Relaxed structures from a DFT study of Rh on Si's site in Si3N4 (P63/m)

They can include metastable forms and reference structures, such as a clean host or a free molecule. Learned potentials proposed many of the starting structures, and made any amorphous part.

A periodic cell (N96RhSi71, charge +1), relaxed in HSE06:
168
Lattice="0 -13.173 0 11.4082 -6.5865 0 -3.8027 6.5865 11.6245" pbc="T T T"
N 8.642 -15.356 0.722
Si 5.528 -14.683 0.724
Rh 2.638 -14.267 0.727
Si 10.037 -14.321 0.72
N 5.063 -13.003 0.726
N 1.381 -11.177 0.727
N 8.986 -11.2 0.722
Si -0.218 -10.492 0.726
Si 7.399 -10.508 0.725
N 0.002 -8.779 0.725
N 7.617 -8.794 0.728
N 4.832 -8.746 0.731
Si 1.592 -8.107 0.728
Si 9.211 -8.116 0.727
Si 6.246 -7.743 0.732
N 1.408 -6.382 0.727
N 9.025 -6.391 0.727
N 5.199 -4.659 0.73
Si 3.601 -4.044 0.728
N 3.962 -2.306 0.726
N 1.055 -2.195 0.727
N 10.394 -17.586 2.182
Si 7.855 -15.864 2.182
N 6.281 -15.115 2.192
N 10.003 -13.373 2.171
Si 5.158 -12.009 2.194
Si 2.203 -11.574 2.201
Si 9.82 -11.648 2.174
N 3.805 -10.952 2.176
N 6.586 -11.032 2.167
Si 4.023 -9.235 2.182
N 2.43 -8.553 2.181
N 10.052 -8.555 2.182
N 6.217 -6.801 2.188
Si 1.371 -5.443 2.184
Si 8.999 -5.446 2.181
Si 6.037 -5.083 2.194
N 0.007 -4.385 2.176
N 2.792 -4.437 2.186
N 7.619 -4.399 2.177
Si 0.226 -2.671 2.201
N 2.286 -13.304 2.325
N 8.642 -15.359 3.633
Si 5.397 -14.688 3.638
Si 10.032 -14.322 3.623
N 5.192 -12.968 3.632
N 8.982 -11.205 3.624
Si -0.223 -10.487 3.642
Si 7.394 -10.512 3.627
N -0.001 -8.776 3.629
N 4.828 -8.759 3.636
N 7.611 -8.797 3.625
Si 1.592 -8.109 3.636
Si 9.204 -8.116 3.636
Si 6.237 -7.749 3.64
N 1.405 -6.385 3.635
N 9.02 -6.391 3.635
N 5.186 -4.611 3.63
Si 3.598 -3.917 3.638
N 3.798 -2.19 3.606
N 1.377 -11.159 3.658
N 1.024 -2.207 3.662
Si 2.395 -1.169 3.702
Si 5.18 -12.019 5.091
Si 2.21 -11.645 5.103
N 3.802 -10.977 5.086
N 6.585 -11.005 5.079
Si 4.015 -9.26 5.086
N 2.43 -8.556 5.086
N -1.414 -6.792 5.07
N 6.202 -6.794 5.086
Si 1.381 -5.436 5.087
Si 8.987 -5.439 5.087
Si -1.596 -5.069 5.079
Si 6.017 -5.07 5.088
N -0.003 -4.402 5.093
N 2.786 -4.413 5.085
N 7.606 -4.396 5.079
Si 0.204 -2.691 5.109
Si 7.819 -2.682 5.077
N -1.374 -1.978 5.091
N 6.231 -1.972 5.08
N 2.382 -0.201 5.126
N -1.021 2.174 5.091
N 8.624 -15.357 6.526
N 5.21 -12.973 6.538
N 8.977 -11.199 6.527
Si -0.213 -10.5 6.543
Si 7.391 -10.499 6.532
N -0.002 -8.783 6.541
N 4.823 -8.764 6.536
N 7.604 -8.784 6.538
Si 1.592 -8.109 6.537
Si 9.197 -8.111 6.542
Si -1.385 -7.746 6.511
Si 6.225 -7.743 6.538
N 1.41 -6.384 6.538
N 9.018 -6.386 6.54
N 5.176 -4.618 6.536
Si 3.591 -3.916 6.541
N 3.8 -2.199 6.537
Si 5.393 -1.524 6.537
N 1.374 -11.198 6.553
N 1.02 -2.185 6.554
Si 2.419 -1.159 6.567
Si 5.184 -12.024 7.991
N 3.805 -10.981 7.994
N 6.583 -11 7.985
Si 4.019 -9.265 7.987
N 2.43 -8.557 7.992
N -1.421 -6.788 7.952
N 6.193 -6.793 7.988
Si 1.377 -5.432 7.986
Si -1.595 -5.059 7.975
Si 6.011 -5.071 7.988
N -0.002 -4.393 7.997
N 2.784 -4.42 7.994
N 7.603 -4.402 7.983
Si 0.21 -2.676 8.003
Si 7.809 -2.692 7.97
N -1.373 -1.97 7.995
N 6.23 -1.979 7.986
N 2.398 -0.206 8.01
Si -2.422 1.149 7.99
Si 2.215 1.52 7.999
N -1.017 2.174 7.998
Si 7.382 -10.486 9.434
N 4.84 -8.772 9.435
N 7.605 -8.776 9.446
Si 1.595 -8.102 9.436
Si -1.408 -7.755 9.376
Si 6.23 -7.735 9.439
N 1.39 -6.381 9.443
N -2.427 -4.573 9.421
N 5.18 -4.62 9.444
Si 3.592 -3.927 9.447
Si -2.211 -1.522 9.444
Si 5.4 -1.53 9.443
N -2.398 0.202 9.444
N 5.217 0.196 9.443
Si -0.205 2.67 9.444
N -2.78 4.38 9.416
N -0.004 -8.776 9.471
N 1.025 -2.174 9.451
N 3.808 -2.211 9.454
Si 2.434 -1.163 9.453
N 1.384 1.977 9.456
N -1.517 -6.718 10.753
Si 5.197 -12.032 10.897
N 3.817 -10.985 10.898
N 6.591 -10.999 10.894
Si 4.053 -9.277 10.886
N 2.479 -8.529 10.881
N 6.2 -6.787 10.893
Si 1.355 -5.423 10.882
Si 6.018 -5.062 10.895
Si -1.6 -4.988 10.878
N 0.002 -4.366 10.905
N 2.783 -4.446 10.907
N 7.612 -4.385 10.9
Si 7.831 -2.672 10.878
Si 0.219 -2.649 10.904
N -1.373 -1.966 10.9
N 6.249 -1.969 10.896
N 2.414 -0.214 10.902
Si -2.432 1.144 10.894
Si 2.234 1.504 10.892
N -1.011 2.149 10.895

A periodic cell (N96RhSi71, net moment 1 μB), relaxed in HSE06:
168
Lattice="0 -13.173 0 11.4082 -6.5865 0 -3.8027 6.5865 11.6245" pbc="T T T"
N 8.627 -15.395 0.733
Si 5.424 -14.686 0.721
Si 10.015 -14.369 0.733
Si 2.485 -14.26 0.747
N 5.231 -12.963 0.726
N 1.383 -11.203 0.731
N 8.941 -11.247 0.732
Si -0.213 -10.521 0.726
Si 7.38 -10.493 0.731
N 0 -8.802 0.728
N 7.611 -8.786 0.734
N 4.825 -8.748 0.729
Si 1.598 -8.15 0.739
Si 9.226 -8.143 0.717
Si 6.239 -7.742 0.73
N 1.472 -6.419 0.748
N 9.024 -6.407 0.725
N 5.134 -4.632 0.714
Si 3.569 -3.871 0.736
N 3.831 -2.175 0.717
N 1.05 -1.979 0.865
N 0.012 -4.369 2.147
N 10.385 -17.599 2.181
Si 7.814 -15.872 2.18
N 6.238 -15.148 2.178
N 10.014 -13.382 2.165
N 2.477 -13.334 2.215
Si 5.184 -12.016 2.182
Si 9.824 -11.651 2.169
Si 2.227 -11.628 2.193
N 3.817 -10.962 2.179
N 6.578 -10.987 2.185
Si 4.027 -9.254 2.183
N 2.429 -8.581 2.192
N 10.013 -8.58 2.2
N 6.193 -6.793 2.181
Si 8.981 -5.452 2.175
Si 1.386 -5.427 2.182
Si 5.994 -5.074 2.174
N 2.776 -4.391 2.182
N 7.591 -4.411 2.174
Si 0.212 -2.628 2.207
N 8.628 -15.354 3.62
Si 5.397 -14.691 3.627
Si 10.029 -14.327 3.623
N 5.224 -12.966 3.632
N 1.375 -11.195 3.641
N 8.984 -11.203 3.622
Si -0.214 -10.501 3.631
Si 7.395 -10.499 3.633
N -0.001 -8.784 3.629
N 4.822 -8.751 3.637
N 7.599 -8.783 3.644
Si 1.592 -8.11 3.635
Si 9.188 -8.111 3.64
Si 6.226 -7.738 3.637
N 1.413 -6.379 3.63
N 9.009 -6.386 3.637
N 5.171 -4.618 3.631
Si 3.59 -3.902 3.637
N 3.806 -2.191 3.63
Si 2.434 -1.138 3.643
N 1.02 -2.148 3.663
Si 5.185 -12.02 5.086
Si 2.212 -11.647 5.094
N 3.805 -10.974 5.086
N 6.589 -11.001 5.085
Si 4.016 -9.259 5.084
N 2.43 -8.556 5.086
N -1.399 -6.784 5.067
N 6.197 -6.788 5.089
Si 1.384 -5.428 5.084
Si 8.984 -5.432 5.085
Si -1.588 -5.06 5.076
Si 6.013 -5.063 5.086
N 0.004 -4.384 5.081
N 2.786 -4.409 5.085
N 7.605 -4.387 5.089
Si 0.211 -2.664 5.099
Si 7.817 -2.668 5.072
N -1.38 -1.971 5.092
N 6.227 -1.975 5.076
N 2.403 -0.195 5.099
N -1.021 2.175 5.085
N 8.627 -15.323 6.506
N 5.21 -12.973 6.534
N 1.367 -11.202 6.545
N 8.983 -11.195 6.529
Si -0.214 -10.49 6.533
Si 7.392 -10.501 6.538
N 0.004 -8.778 6.533
N 4.825 -8.768 6.538
N 7.603 -8.784 6.544
Si 1.596 -8.104 6.538
Si 9.194 -8.11 6.542
Si -1.368 -7.725 6.524
Si 6.226 -7.741 6.539
N 1.421 -6.379 6.534
N 9.014 -6.379 6.543
N 5.181 -4.618 6.542
Si 3.593 -3.911 6.539
N 1.018 -2.161 6.546
N 3.797 -2.196 6.531
Si 5.387 -1.525 6.529
Si 2.424 -1.149 6.544
Si 5.179 -12.039 7.996
N 3.789 -10.998 7.996
N 6.583 -11.012 7.989
Si 4.012 -9.286 7.98
N 2.437 -8.561 7.986
N 6.209 -6.796 7.997
N -1.323 -6.747 7.952
Si 1.381 -5.429 7.987
Si 6.021 -5.064 7.997
Si -1.575 -5.041 7.977
N 0.015 -4.374 7.993
N 2.776 -4.401 7.985
N 7.617 -4.368 8.024
Si 0.224 -2.666 7.996
Si 7.818 -2.627 7.963
N -1.375 -1.994 7.985
N 6.211 -1.995 7.97
N 2.391 -0.206 7.999
Si -2.418 1.16 7.99
Si 2.191 1.514 8.001
N -1.028 2.196 7.989
N -2.752 4.61 9.303
Si 7.393 -10.521 9.443
N 0.029 -8.762 9.449
N 4.824 -8.809 9.428
N 7.605 -8.802 9.443
Si 1.622 -8.099 9.444
Si 6.212 -7.782 9.43
Si -1.317 -7.673 9.42
N 1.428 -6.376 9.442
N 5.139 -4.66 9.435
N -2.42 -4.617 9.439
Si 3.577 -3.907 9.439
N 1.023 -2.161 9.45
N 3.808 -2.199 9.439
Si -2.206 -1.563 9.437
Si 2.436 -1.155 9.449
N -2.333 0.168 9.425
N 5.222 0.18 9.445
Si -0.234 2.716 9.435
Si 5.424 -1.556 9.453
N 1.331 1.955 9.461
Si 5.183 -12.047 10.897
N 3.795 -11.001 10.897
N 6.585 -11.018 10.897
Si 4.024 -9.288 10.893
N 2.455 -8.554 10.895
N 6.105 -6.879 10.894
N -1.334 -6.757 10.896
Si 1.383 -5.429 10.897
Si 5.886 -5.173 10.896
Si -1.577 -5.049 10.897
N 7.528 -4.684 10.901
N 0.013 -4.378 10.898
N 2.778 -4.402 10.897
Si 0.225 -2.668 10.901
N 6.216 -2.072 10.897
N -1.376 -1.994 10.9
N 2.4 -0.208 10.902
Si -2.399 1.037 10.899
Si 2.198 1.512 10.9
N -1.169 2.301 10.898
Rh -3.378 3.671 10.896

A periodic cell (N96RhSi71, charge -1, net moment 2 μB), relaxed in HSE06:
168
Lattice="0 -13.173 0 11.4082 -6.5865 0 -3.8027 6.5865 11.6245" pbc="T T T"
N 8.63 -15.405 0.727
Si 5.425 -14.687 0.716
Si 10.014 -14.37 0.726
N 5.241 -12.962 0.724
N 8.935 -11.25 0.735
N 1.383 -11.21 0.732
Si -0.21 -10.525 0.726
Si 7.383 -10.495 0.732
N 0.001 -8.806 0.728
N 7.609 -8.786 0.74
N 4.822 -8.747 0.731
Si 1.599 -8.148 0.742
Si 9.233 -8.146 0.712
Si 6.24 -7.744 0.731
N 9.019 -6.406 0.727
N 5.137 -4.629 0.715
Si 3.56 -3.869 0.732
N 3.845 -2.176 0.715
Si 2.468 -14.29 0.764
N 1.49 -6.427 0.755
N 1.122 -2.064 0.962
N 10.386 -17.603 2.181
Si 7.813 -15.875 2.17
N 6.241 -15.148 2.173
N 10.009 -13.389 2.16
N 2.496 -13.328 2.223
Si 5.184 -12.017 2.179
Si 9.827 -11.654 2.165
Si 2.232 -11.633 2.193
N 3.82 -10.96 2.178
N 6.574 -10.984 2.187
Si 4.027 -9.254 2.185
N 2.427 -8.59 2.196
N 10.021 -8.587 2.2
N 6.191 -6.794 2.183
Si 8.979 -5.455 2.175
Si 1.387 -5.436 2.184
Si 5.991 -5.073 2.173
N 0.011 -4.391 2.197
N 2.786 -4.41 2.185
N 7.591 -4.414 2.173
Si 0.23 -2.652 2.225
N 8.628 -15.358 3.605
Si 5.391 -14.694 3.618
Si 10.028 -14.33 3.616
N 5.228 -12.968 3.629
N 1.377 -11.195 3.641
N 8.981 -11.21 3.623
Si -0.214 -10.505 3.631
Si 7.397 -10.501 3.631
N -0.002 -8.789 3.628
N 7.601 -8.785 3.646
N 4.822 -8.75 3.639
Si 1.591 -8.115 3.638
Si 9.195 -8.117 3.637
Si 6.229 -7.739 3.638
N 1.418 -6.388 3.637
N 9.009 -6.389 3.638
N 5.172 -4.618 3.633
Si 3.588 -3.906 3.634
N 3.8 -2.194 3.626
Si 2.421 -1.144 3.641
N 1.013 -2.154 3.7
Si 5.186 -12.022 5.081
Si 2.213 -11.65 5.093
N 3.806 -10.976 5.082
N 6.588 -11 5.085
Si 4.015 -9.261 5.083
N 2.429 -8.562 5.09
N -1.397 -6.787 5.058
N 6.197 -6.789 5.091
Si 1.384 -5.432 5.086
Si 8.983 -5.435 5.087
Si -1.588 -5.064 5.074
Si 6.013 -5.063 5.088
N 0.004 -4.388 5.102
N 2.787 -4.413 5.086
N 7.605 -4.39 5.079
Si 0.206 -2.667 5.119
Si 7.813 -2.67 5.052
N -1.386 -1.976 5.1
N 6.221 -1.98 5.065
N 2.404 -0.196 5.101
N -1.019 2.168 5.084
N 8.622 -15.322 6.469
N 5.209 -12.974 6.528
N 1.369 -11.202 6.544
N 8.982 -11.196 6.527
Si -0.215 -10.493 6.535
Si 7.393 -10.502 6.537
N 0.002 -8.781 6.529
N 4.825 -8.768 6.535
N 7.599 -8.784 6.547
Si 1.593 -8.106 6.539
Si 9.19 -8.109 6.546
Si -1.373 -7.727 6.52
Si 6.224 -7.74 6.542
N 1.429 -6.38 6.536
N 9.013 -6.38 6.546
N 5.18 -4.621 6.544
Si 3.593 -3.914 6.539
N 3.792 -2.198 6.523
Si 5.384 -1.529 6.521
Si 2.421 -1.149 6.545
N 1.013 -2.156 6.562
N -1.28 -6.731 7.933
Si 7.822 -2.625 7.938
Si 5.178 -12.038 7.989
N 3.79 -10.997 7.985
N 6.584 -11.014 7.986
Si 4.012 -9.286 7.977
N 2.439 -8.56 7.985
N 6.205 -6.796 7.998
Si 1.38 -5.429 7.988
Si 6.024 -5.06 8.006
Si -1.567 -5.04 7.973
N 0.019 -4.366 8
N 2.777 -4.404 7.986
N 7.618 -4.371 8.007
Si 0.219 -2.659 8.007
N -1.38 -1.993 7.991
N 6.202 -2 7.956
N 2.389 -0.205 8
Si -2.42 1.16 8
Si 2.192 1.515 8.001
N -1.021 2.185 7.988
N -2.725 4.631 9.192
Si 7.397 -10.525 9.442
N 0.035 -8.763 9.444
N 4.827 -8.816 9.422
N 7.604 -8.805 9.444
Si 1.621 -8.101 9.443
Si 6.211 -7.781 9.433
Si -1.321 -7.677 9.4
N 1.433 -6.376 9.443
N 5.142 -4.658 9.442
N -2.418 -4.626 9.436
Si 3.584 -3.909 9.441
N 3.798 -2.2 9.427
Si -2.209 -1.554 9.444
Si 5.416 -1.555 9.443
N -2.336 0.171 9.434
N 5.211 0.184 9.435
Si -0.236 2.713 9.44
N 1.015 -2.156 9.459
Si 2.433 -1.156 9.45
N 1.339 1.959 9.458
Rh -3.393 3.738 10.837
N 3.796 -11.003 10.893
N 6.588 -11.024 10.895
Si 4.027 -9.292 10.887
N 2.463 -8.551 10.89
N 6.092 -6.884 10.892
N -1.348 -6.776 10.899
Si 1.386 -5.429 10.896
Si 5.925 -5.161 10.905
Si -1.58 -5.07 10.898
N 0.01 -4.385 10.9
N 2.775 -4.395 10.897
Si 0.219 -2.674 10.906
N -1.38 -2.003 10.903
N 6.196 -2.033 10.883
N 2.4 -0.208 10.903
Si -2.426 1.061 10.912
Si 5.183 1.12 10.894
Si 2.197 1.513 10.901
N -1.144 2.279 10.892
N 7.526 -4.691 10.966

A periodic cell (N96RhSi71, charge -2, net moment 1 μB), relaxed in HSE06:
168
Lattice="0 -13.173 0 11.4082 -6.5865 0 -3.8027 6.5865 11.6245" pbc="T T T"
N 4.1 -2.485 0.439
N 8.654 -15.371 0.725
Si 5.47 -14.761 0.679
Si 10.024 -14.309 0.722
N 5.077 -13.025 0.743
N 8.981 -11.194 0.723
N 1.39 -11.093 0.72
Si -0.206 -10.473 0.728
Si 7.389 -10.509 0.724
N -0.007 -8.754 0.725
N 7.624 -8.796 0.732
N 4.833 -8.722 0.736
Si 1.588 -8.092 0.727
Si 9.231 -8.121 0.734
Si 6.258 -7.741 0.739
N 1.377 -6.376 0.725
N 9.038 -6.386 0.734
N 5.2 -4.813 0.738
Si 3.643 -4.037 0.682
N 1.07 -2.237 0.763
Rh 2.816 -14.245 0.939
N 10.401 -17.566 2.195
Si 7.837 -15.858 2.179
N 6.28 -15.11 2.181
N 9.962 -13.361 2.169
Si 5.134 -12.016 2.18
Si 9.821 -11.633 2.179
Si 2.153 -11.547 2.225
N 6.574 -11.022 2.171
N 3.794 -10.938 2.183
Si 4.018 -9.234 2.18
N 10.042 -8.567 2.197
N 2.436 -8.519 2.18
N 6.257 -6.818 2.211
Si 1.375 -5.422 2.176
Si 9.012 -5.434 2.186
Si 6.037 -5.103 2.193
N 2.807 -4.454 2.161
N -0.004 -4.394 2.209
N 7.621 -4.401 2.184
Si 0.258 -2.662 2.168
N 2.043 -13.162 2.45
N 8.63 -15.356 3.636
Si 5.378 -14.677 3.607
Si 10.004 -14.298 3.622
N 5.198 -12.953 3.637
N 8.973 -11.201 3.631
Si 7.387 -10.512 3.628
N 4.828 -8.751 3.638
N -0.024 -8.728 3.623
Si 1.585 -8.096 3.635
Si 9.211 -8.116 3.638
N 1.402 -6.371 3.634
N 9.026 -6.384 3.642
N 5.177 -4.598 3.624
Si 3.579 -3.877 3.595
N 3.768 -2.143 3.572
N 1.396 -10.981 3.713
Si -0.225 -10.439 3.658
N 7.615 -8.799 3.651
Si 6.245 -7.755 3.651
N 1.022 -2.227 3.676
Si 2.329 -1.087 3.654
Si 5.173 -12.011 5.091
Si 2.197 -11.621 5.101
N 3.802 -10.965 5.101
N 6.582 -10.996 5.087
Si 4.011 -9.251 5.084
N 2.441 -8.518 5.087
N -1.44 -6.779 5.073
N 6.198 -6.784 5.09
Si 1.383 -5.421 5.079
Si 8.986 -5.424 5.089
Si -1.601 -5.058 5.089
Si 6.005 -5.056 5.079
N -0.009 -4.398 5.11
N 2.788 -4.395 5.069
N 7.598 -4.389 5.079
Si 0.209 -2.686 5.105
Si 7.806 -2.671 5.082
N -1.375 -1.97 5.102
N 6.216 -1.965 5.071
N -1.028 2.193 5.101
N 2.355 -0.179 5.151
N 8.617 -15.352 6.53
N 5.218 -12.965 6.542
N 8.976 -11.183 6.534
Si 7.393 -10.49 6.538
N 0 -8.767 6.512
N 4.831 -8.76 6.531
N 7.604 -8.771 6.548
Si 1.594 -8.092 6.536
Si 9.2 -8.098 6.546
Si -1.393 -7.733 6.521
Si 6.225 -7.731 6.541
N 1.413 -6.367 6.535
N 9.014 -6.372 6.54
N 5.171 -4.606 6.534
Si 3.584 -3.9 6.53
N 3.798 -2.185 6.533
Si 5.394 -1.517 6.536
N 1.377 -11.178 6.572
Si -0.211 -10.483 6.556
N 1.019 -2.183 6.561
Si 2.41 -1.144 6.562
N -1.434 -6.784 7.942
Si 5.189 -12.019 7.998
N 3.809 -10.978 7.996
N 6.583 -10.989 7.989
Si 4.026 -9.262 7.983
N 2.45 -8.539 7.978
N 6.185 -6.776 7.985
Si 1.37 -5.424 7.99
Si -1.604 -5.065 8
Si 6.014 -5.05 7.987
N -0.007 -4.385 8.001
N 2.779 -4.405 7.985
N 7.604 -4.385 7.979
Si 0.209 -2.674 8.008
Si 7.831 -2.668 8.006
N 6.235 -1.971 7.987
N -1.366 -1.947 7.996
N 2.405 -0.202 8.016
Si -2.42 1.166 7.995
Si 2.213 1.526 8.012
N -1.011 2.177 8.004
Si 7.394 -10.47 9.439
N 0.018 -8.766 9.38
N 4.871 -8.788 9.418
N 7.603 -8.757 9.448
Si 1.607 -8.094 9.434
Si -1.373 -7.702 9.448
Si 6.232 -7.72 9.439
N 1.415 -6.368 9.433
N 5.172 -4.618 9.441
N -2.422 -4.509 9.416
N 3.818 -2.218 9.447
Si -2.211 -1.513 9.446
N -2.433 0.202 9.43
N 5.227 0.198 9.448
N -2.758 4.397 9.441
Si 3.581 -3.933 9.452
N 1.028 -2.163 9.452
Si 5.416 -1.535 9.457
Si 2.448 -1.169 9.45
N 1.394 1.977 9.468
Si -0.201 2.697 9.468
N -1.396 -6.656 10.713
N 2.561 -8.454 10.845
Si 5.205 -12.025 10.904
N 3.823 -10.981 10.898
N 6.592 -10.984 10.897
Si 4.065 -9.266 10.876
N 6.176 -6.777 10.893
Si 1.312 -5.442 10.897
Si -1.6 -5.037 10.885
Si 6.024 -5.043 10.895
N 2.768 -4.449 10.91
N 7.605 -4.381 10.882
N 0.001 -4.336 10.916
Si 0.218 -2.642 10.91
N 6.257 -1.974 10.903
N -1.361 -1.924 10.9
N 2.459 -0.231 10.893
Si -2.444 1.149 10.887
Si 2.241 1.485 10.903
N -1.007 2.082 10.87
Si -3.515 3.941 10.95

A periodic cell (N96RhSi71, charge -3, net moment 2 μB), relaxed in HSE06:
168
Lattice="0 -13.173 0 11.4082 -6.5865 0 -3.8027 6.5865 11.6245" pbc="T T T"
N 8.646 -15.404 0.72
Si 5.49 -14.671 0.703
Si 10.019 -14.345 0.713
N 5.26 -12.948 0.718
N 1.381 -11.204 0.724
N 8.955 -11.233 0.733
Si -0.212 -10.518 0.722
Si 7.4 -10.49 0.729
N -0.004 -8.801 0.727
N 4.798 -8.736 0.726
Si 1.587 -8.121 0.734
Si 9.205 -8.135 0.701
Si 6.221 -7.738 0.731
N 1.454 -6.416 0.741
N 8.996 -6.384 0.741
N 5.172 -4.596 0.727
Si 3.54 -3.854 0.739
N 3.949 -2.172 0.684
Si 2.54 -14.343 0.762
N 7.569 -8.782 0.783
N 1.555 -2.422 1.203
Si 0.219 -2.707 2.143
N 10.391 -17.601 2.181
Si 7.832 -15.869 2.17
N 6.276 -15.119 2.176
N 9.987 -13.4 2.168
N 2.474 -13.325 2.198
Si 5.188 -12.012 2.173
Si 9.825 -11.664 2.165
Si 2.231 -11.637 2.18
N 3.819 -10.956 2.171
N 6.581 -10.99 2.187
Si 4.014 -9.247 2.179
N 2.416 -8.584 2.193
N 10.02 -8.561 2.2
N 6.178 -6.784 2.186
Si 1.396 -5.452 2.18
Si 8.978 -5.446 2.18
Si 5.997 -5.057 2.172
N 2.862 -4.534 2.207
N 0.005 -4.438 2.242
N 7.6 -4.402 2.186
N 8.636 -15.368 3.613
Si 5.373 -14.703 3.603
Si 10.026 -14.334 3.623
N 5.216 -12.971 3.619
N 1.377 -11.196 3.629
N 8.973 -11.218 3.629
Si -0.213 -10.508 3.631
Si 7.398 -10.498 3.629
N -0.005 -8.794 3.633
N 4.815 -8.748 3.634
Si 1.584 -8.118 3.64
Si 9.198 -8.112 3.637
Si 6.226 -7.735 3.634
N 1.405 -6.402 3.648
N 9.005 -6.383 3.644
N 5.197 -4.599 3.646
Si 3.595 -3.933 3.63
N 3.781 -2.21 3.598
Si 2.37 -1.182 3.597
N 7.597 -8.781 3.656
N 0.95 -2.15 3.7
Si 5.181 -12.026 5.069
Si 2.21 -11.667 5.076
N 3.802 -10.981 5.066
N 6.583 -11 5.081
Si 4.008 -9.266 5.078
N 2.422 -8.568 5.091
N -1.406 -6.798 5.071
N 6.192 -6.788 5.09
Si 1.373 -5.435 5.085
Si 8.981 -5.435 5.093
Si -1.592 -5.075 5.078
Si 6.018 -5.059 5.093
N -0.007 -4.394 5.119
N 2.784 -4.426 5.086
N 7.606 -4.39 5.076
Si 0.184 -2.668 5.113
Si 7.804 -2.67 5.054
N -1.41 -1.986 5.111
N 6.209 -1.979 5.051
N 2.389 -0.213 5.073
N -1.014 2.159 5.085
N 8.597 -15.33 6.469
N 5.202 -12.971 6.516
N 1.378 -11.197 6.526
N 8.975 -11.207 6.532
Si -0.214 -10.504 6.541
Si 7.392 -10.503 6.535
N -0.008 -8.789 6.532
N 4.82 -8.766 6.524
N 7.588 -8.786 6.549
Si 1.581 -8.11 6.541
Si -1.401 -7.745 6.541
Si 6.218 -7.738 6.542
N 1.416 -6.385 6.537
N 9.008 -6.383 6.545
N 5.171 -4.623 6.541
Si 3.586 -3.915 6.536
N 3.784 -2.198 6.502
Si 5.382 -1.531 6.516
Si 2.407 -1.154 6.526
Si 9.178 -8.107 6.55
N 0.999 -2.163 6.562
Si 5.173 -12.022 7.972
N 3.794 -10.979 7.955
N 6.586 -11.009 7.982
Si 4.014 -9.272 7.974
N 2.443 -8.546 7.982
N -1.306 -6.753 7.954
N 6.188 -6.798 7.993
Si 1.375 -5.432 7.988
Si -1.575 -5.065 7.981
Si 6.018 -5.058 8.008
N 0.007 -4.374 8.003
N 2.775 -4.414 7.981
N 7.602 -4.394 7.956
Si 0.199 -2.664 8.005
Si 7.811 -2.656 7.971
N -1.397 -1.995 7.993
N 6.191 -1.989 7.953
N 2.37 -0.198 7.979
Si -2.426 1.162 8.008
Si 2.201 1.524 7.987
N -0.997 2.148 7.987
N -2.674 4.462 9.19
Si 7.395 -10.517 9.442
N 0.047 -8.776 9.446
N 4.847 -8.816 9.414
N 7.602 -8.799 9.445
Si 1.617 -8.1 9.445
Si -1.371 -7.753 9.416
Si 6.217 -7.755 9.443
N 1.433 -6.372 9.443
N -2.426 -4.635 9.439
N 5.15 -4.643 9.441
Si 3.591 -3.905 9.435
N 3.743 -2.195 9.37
Si -2.217 -1.527 9.449
Si 5.356 -1.529 9.422
Si 2.399 -1.147 9.436
N -2.353 0.182 9.435
N 5.175 0.215 9.406
N 1.382 1.984 9.439
N 0.982 -2.147 9.455
Si -0.222 2.691 9.455
N 3.804 -10.996 10.887
N 6.587 -11.026 10.892
Si 4.049 -9.292 10.878
N 2.513 -8.515 10.872
N -1.354 -6.795 10.905
N 6.11 -6.842 10.89
Si 1.391 -5.417 10.891
Si -1.583 -5.091 10.897
Si 6.04 -5.069 10.9
N 7.592 -4.552 10.913
N 0.003 -4.386 10.9
N 2.776 -4.383 10.894
Si 0.197 -2.671 10.904
N -1.395 -2 10.902
N 6.012 -1.963 10.855
N 2.382 -0.203 10.897
Si 5.177 1.113 10.89
Si -2.436 1.151 10.905
Si 2.196 1.527 10.905
N -0.988 2.14 10.897
Rh -3.42 4.142 11.182
